Relaxed structures: Fm-3m Cu(110) on Pm-3m RbCaF3(110)

3 cells of Cu(110) on 1 of RbCaF3(110), with [1-1-2] along [001]; the film is strained by +1.5% and +1.5% in the plane and −0.9% along its normal. The learned potential PET-MAD placed the film on the substrate, for up to three pairs of terminations. DFT then relaxed up to 6 Å on each side of the interface, with the rest of the substrate held and the rest of the film rigid, and the same atoms of each slab alone.

The interface (Ca6Cu30F18Rb6), relaxed in r2SCAN+rVV10:
60
Lattice="4.4376 0 0 0 6.2758 0 0 0 44.8" pbc="T T F"
F 2.221 1.979 7.262
F 0.004 5.999 8.162
Ca 2.224 0.092 8.285
Rb 0.003 3.101 8.368
F 2.219 4.557 9.649
F 2.213 1.299 10.096
Ca 2.221 3.124 11.386
F 0.001 3.17 11.408
Rb 0.001 6.248 11.479
F 2.219 1.569 12.977
F 2.219 4.707 12.977
F 0 0 14.546
Ca 2.219 0 14.546
Rb 0 3.138 14.546
F 2.219 1.569 16.115
F 2.219 4.707 16.115
Rb 0 0 17.684
F 0 3.138 17.684
Ca 2.219 3.138 17.684
F 2.219 1.569 19.253
F 2.219 4.707 19.253
F 4.431 0.046 20.787
Rb 0.008 3.125 20.769
Ca 2.211 6.262 20.821
F 2.246 4.455 22.133
F 2.188 1.468 22.527
Rb 4.372 0.054 23.693
F 4.434 3.077 23.892
Ca 2.216 3.206 23.966
F 2.116 5.267 24.756
Cu 3.026 1.071 26.724
Cu 0.059 3.098 26.652
Cu 1.576 5.227 26.653
Cu 0.808 1.033 27.782
Cu 2.277 3.13 27.768
Cu 3.801 5.215 27.798
Cu 1.563 5.215 29.05
Cu 3.022 1.023 29.107
Cu 0.068 3.124 29.072
Cu 0.804 1.031 30.301
Cu 2.286 3.122 30.295
Cu 3.772 5.21 30.309
Cu 3.023 1.028 31.547
Cu 0.067 3.123 31.535
Cu 1.546 5.213 31.527
Cu 0.805 1.029 32.783
Cu 2.284 3.121 32.783
Cu 3.763 5.213 32.783
Cu 3.024 1.03 34.008
Cu 0.066 3.121 34.008
Cu 1.545 5.213 34.008
Cu 0.807 1.032 35.227
Cu 2.286 3.124 35.227
Cu 3.766 5.216 35.227
Cu 3.024 1.03 36.523
Cu 0.066 3.122 36.523
Cu 1.545 5.213 36.523
Cu 0.804 1.029 37.63
Cu 2.283 3.12 37.63
Cu 3.762 5.213 37.63

The strained slab of Fm-3m Cu(110) alone (Cu30), relaxed in r2SCAN+rVV10:
30
Lattice="4.4376 0 0 0 6.2758 0 0 0 24" pbc="T T F"
Cu 3.011 1.033 6.535
Cu 0.053 3.124 6.535
Cu 1.532 5.216 6.535
Cu 0.793 1.033 7.641
Cu 2.272 3.124 7.641
Cu 3.751 5.216 7.641
Cu 3.012 1.033 8.936
Cu 0.053 3.124 8.936
Cu 1.532 5.216 8.936
Cu 0.793 1.031 10.151
Cu 2.272 3.123 10.151
Cu 3.751 5.215 10.151
Cu 3.011 1.031 11.384
Cu 0.052 3.123 11.384
Cu 1.532 5.215 11.384
Cu 0.792 1.03 12.618
Cu 2.271 3.122 12.618
Cu 3.75 5.214 12.618
Cu 3.011 1.031 13.843
Cu 0.053 3.123 13.843
Cu 1.532 5.215 13.843
Cu 0.794 1.034 15.062
Cu 2.273 3.126 15.062
Cu 3.752 5.218 15.062
Cu 3.011 1.031 16.357
Cu 0.052 3.123 16.357
Cu 1.532 5.215 16.357
Cu 0.791 1.03 17.465
Cu 2.27 3.122 17.465
Cu 3.749 5.214 17.465
